Relaxed surfaces of BaN2 (C2/c)

Miller indices refer to the conventional cell with roughly a = 7.0 Å, b = 4.3 Å, c = 7.2 Å, beta = 104.9°. A slab's termination, or an adsorbate's site, needn't be the most stable one. Unless it was free, the lattice is the bulk crystal's, which may come from another functional.

A (10-1) slab (10 Ba and 20 N atoms), relaxed in PBEsol:
30
Lattice="4.3436 0 0 0 8.6919 0 0 0 27.1126" pbc="T T F"
N 2.8 2.955 7.893
N 3.725 3.739 7.917
N 3.715 7.301 7.893
N 2.79 8.085 7.917
Ba 0.839 1.151 8.02
Ba 1.333 5.497 8.02
N 1.554 0.638 10.71
N 0.635 1.454 10.728
N 0.618 4.984 10.71
N 1.537 5.8 10.728
Ba 3.062 3.23 10.763
Ba 3.453 7.576 10.763
N 3.717 2.782 13.544
N 2.798 7.128 13.544
Ba 1.292 1.013 13.556
N 2.798 3.59 13.569
Ba 0.88 5.359 13.556
N 3.717 7.936 13.569
Ba 3.453 3.142 16.349
Ba 3.062 7.488 16.349
N 0.635 0.573 16.385
N 1.554 1.388 16.403
N 1.537 4.918 16.385
N 0.618 5.734 16.403
Ba 0.839 0.876 19.093
Ba 1.333 5.221 19.093
N 2.79 2.633 19.195
N 3.715 3.417 19.22
N 3.725 6.979 19.195
N 2.8 7.763 19.22

A (111) slab (10 Ba and 20 N atoms), relaxed in PBEsol:
30
Lattice="4.1458 0 0 0.7126 8.3632 0 0 0 29.3061" pbc="T T F"
N 0.622 6.339 7.936
Ba 2.583 4.286 8.447
N 0.668 2.507 8.499
N 3.902 1.704 8.579
Ba 2.681 8.327 8.744
N 0.561 6.265 9.15
N 2.403 4.285 10.966
Ba 0.243 2.262 11.446
N 2.487 0.48 11.49
N 2.285 8.025 11.562
Ba 4.539 6.24 11.728
N 2.348 4.229 12.187
N 4.272 2.211 14.043
Ba 2.109 0.183 14.496
N 0.917 6.764 14.615
N 4.152 5.954 14.691
Ba 2.247 4.171 14.81
N 4.23 2.143 15.263
N 2.008 0.125 17.12
Ba 4.675 6.477 17.578
N 2.783 4.692 17.744
N 1.869 3.874 17.816
Ba 4.113 2.092 17.86
N 1.953 0.069 18.341
N 4.508 6.452 20.156
Ba 2.387 4.39 20.562
N 0.453 2.65 20.727
N 3.688 1.847 20.807
Ba 1.773 0.068 20.86
N 4.447 6.378 21.37

A (20-3) slab (20 Ba and 40 N atoms), relaxed in PBEsol:
60
Lattice="4.3436 0 0 0 22.3557 0 0 0 26.7687" pbc="T T F"
Ba 0.809 0.387 8.097
N 0.565 9.982 8.3
N 2.81 21.261 8.402
N 1.496 9.322 8.485
N 3.759 20.483 8.592
Ba 3.49 7.569 9.078
Ba 1.403 18.866 9.129
N 1.522 5.97 9.447
N 3.78 17.129 9.498
N 0.591 5.211 9.635
N 2.849 16.378 9.673
Ba 2.968 3.527 10.19
Ba 0.864 14.708 10.208
N 0.595 1.784 10.463
N 2.812 12.985 10.529
N 1.529 0.998 10.684
N 3.725 12.224 10.698
Ba 1.322 10.501 11.193
Ba 3.422 21.639 11.244
N 3.712 8.753 11.533
N 1.532 19.887 11.665
N 2.786 7.971 11.761
N 0.626 19.082 11.855
Ba 0.892 6.274 12.305
Ba 3.078 17.404 12.374
N 2.796 4.542 12.728
N 0.661 15.696 12.763
N 3.72 3.747 12.917
N 1.599 14.911 12.933
Ba 1.275 2.048 13.384
Ba 3.494 13.226 13.384
N 1.599 11.542 13.836
N 3.72 0.349 13.852
N 0.661 10.756 14.005
N 2.796 21.91 14.041
Ba 3.078 9.049 14.395
Ba 0.892 20.179 14.464
N 0.626 7.37 14.914
N 2.786 18.482 15.007
N 1.532 6.566 15.104
N 3.712 17.7 15.236
Ba 3.422 4.813 15.524
Ba 1.322 15.952 15.576
N 1.529 3.099 16.085
N 3.725 14.229 16.071
N 2.812 13.467 16.24
N 0.595 2.313 16.305
Ba 2.968 0.569 16.578
Ba 0.864 11.744 16.561
N 2.849 10.075 17.096
N 0.591 21.241 17.133
N 3.78 9.324 17.271
N 1.522 20.482 17.322
Ba 1.403 7.587 17.64
Ba 3.49 18.883 17.69
N 3.759 5.97 18.177
N 1.496 17.131 18.284
N 2.81 5.192 18.367
N 0.565 16.47 18.469
Ba 0.809 3.71 18.672

A (110) slab (8 Ba and 16 N atoms), relaxed in PBEsol with the first 10 atoms held:
24
Lattice="4.1458 0 0 -1.5628 7.0101 0 0 0 30.2776" pbc="T T F"
N 0.61 3.598 12.443
N -0.302 2.905 12.866
Ba 1.941 1.348 13.744
N 2.404 6.263 13.926
N 2.357 6.742 15.048
Ba 0.237 4.647 15.23
N 2.48 3.09 16.108
N 1.568 2.398 16.531
Ba 3.811 0.841 17.409
N 0.128 5.756 17.591
Ba 0.753 5.438 8.075
N 2.954 4.098 8.894
N 2.017 3.403 9.311
Ba 0.061 1.92 10.161
N 0.541 6.789 10.218
N 2.058 0.267 11.359
Ba 2.507 5.2 11.56
N 0.078 6.246 18.725
Ba 2.103 4.177 18.872
N 0.176 2.614 19.706
N 3.407 1.935 20.114
Ba 1.477 0.437 20.93
N 1.986 5.342 21.311
N 1.946 5.924 22.308
